Relaxed crystal structures

Sb8Se9S3 (P-1), relaxed in r2SCAN+rVV10:
{"group": "P-1", "cell": {"a": 7.898, "b": 11.54, "c": 12.559, "alpha": 90.37, "beta": 108.2, "gamma": 90.02}, "sites": [["Sb", "2i", 0.0493, 0.0288, 0.3581], ["Sb", "2i", 0.1053, 0.171, 0.9699], ["Sb", "2i", 0.1381, 0.6721, 0.5292], ["Sb", "2i", 0.1985, 0.5413, 0.1464], ["Sb", "2i", 0.3139, 0.4683, 0.8601], ["Sb", "2i", 0.3562, 0.3255, 0.4668], ["Sb", "2i", 0.3852, 0.8298, 0.0282], ["Sb", "2i", 0.4452, 0.9642, 0.6465], ["Se", "2i", 0.0241, 0.306, 0.7915], ["Se", "2i", 0.0596, 0.4459, 0.3689], ["Se", "2i", 0.098, 0.6306, 0.9469], ["Se", "2i", 0.2277, 0.8086, 0.7103], ["Se", "2i", 0.2669, 0.1867, 0.2876], ["Se", "2i", 0.3109, 0.0521, 0.8715], ["Se", "2i", 0.3503, 0.8682, 0.4486], ["Se", "2i", 0.4382, 0.5566, 0.6272], ["Se", "2i", 0.4806, 0.6962, 0.2111], ["S", "2i", 0.1478, 0.1194, 0.5452], ["S", "2i", 0.1834, 0.9383, 0.1169], ["S", "2i", 0.3996, 0.382, 0.0477]]}

BiSbS3 (Pnma), relaxed in r2SCAN+rVV10:
{"group": "Pnma", "cell": {"a": 11.317, "b": 3.932, "c": 11.14}, "sites": [["Bi", "4c", 0.0083, 0.25, 0.1695], ["Sb", "4c", 0.3481, 0.25, 0.9595], ["S", "4c", 0.0501, 0.25, 0.624], ["S", "4c", 0.2069, 0.25, 0.3097], ["S", "4c", 0.3775, 0.25, 0.56]]}

BiSbS3 (Pnma), relaxed in r2SCAN+rVV10:
{"group": "Pnma", "cell": {"a": 11.501, "b": 3.901, "c": 11.135}, "sites": [["Sb", "4c", 0.034, 0.25, 0.1789], ["Bi", "4c", 0.3435, 0.25, 0.9741], ["S", "4c", 0.0471, 0.25, 0.6284], ["S", "4c", 0.213, 0.25, 0.3073], ["S", "4c", 0.377, 0.25, 0.5597]]}

BiSbSe3 (Pnma), relaxed in r2SCAN+rVV10:
{"group": "Pnma", "cell": {"a": 11.902, "b": 4.065, "c": 11.578}, "sites": [["Bi", "4c", 0.0098, 0.25, 0.1671], ["Sb", "4c", 0.3517, 0.25, 0.9546], ["Se", "4c", 0.0543, 0.25, 0.6293], ["Se", "4c", 0.2105, 0.25, 0.3049], ["Se", "4c", 0.3728, 0.25, 0.5556]]}

Sb2Se2S (R-3m), relaxed in r2SCAN+rVV10:
{"group": "R-3m", "cell": {"a": 3.984, "c": 28.56}, "sites": [["Sb", "6c", 0, 0, 0.395], ["Se", "6c", 0, 0, 0.2169], ["S", "3a", 0, 0, 0]]}

Sb2Se2S (Pnma), relaxed in r2SCAN+rVV10:
{"group": "Pnma", "cell": {"a": 12.01, "b": 3.941, "c": 11.475}, "sites": [["Sb", "4c", 0.0297, 0.25, 0.1766], ["Sb", "4c", 0.3591, 0.25, 0.9713], ["S", "4c", 0.0437, 0.25, 0.6215], ["Se", "4c", 0.2085, 0.25, 0.3131], ["Se", "4c", 0.3731, 0.25, 0.5576]]}

SbAsO3 (P21/c), relaxed in r2SCAN+rVV10:
{"group": "P2_1/c", "cell": {"a": 4.553, "b": 13, "c": 6.735, "beta": 127.26}, "sites": [["Sb", "4e", 0.1846, 0.1444, 0.1772], ["As", "4e", 0.2801, 0.094, 0.7442], ["O", "4e", 0.0162, 0.5935, 0.6658], ["O", "4e", 0.1369, 0.2102, 0.5687], ["O", "4e", 0.3452, 0.6396, 0.4526]]}

BiSbSe3 (Pnma), relaxed in r2SCAN+rVV10:
{"group": "Pnma", "cell": {"a": 12.088, "b": 4.043, "c": 11.573}, "sites": [["Sb", "4c", 0.0358, 0.25, 0.1753], ["Bi", "4c", 0.3489, 0.25, 0.9688], ["Se", "4c", 0.0512, 0.25, 0.6338], ["Se", "4c", 0.2168, 0.25, 0.3046], ["Se", "4c", 0.3739, 0.25, 0.5526]]}
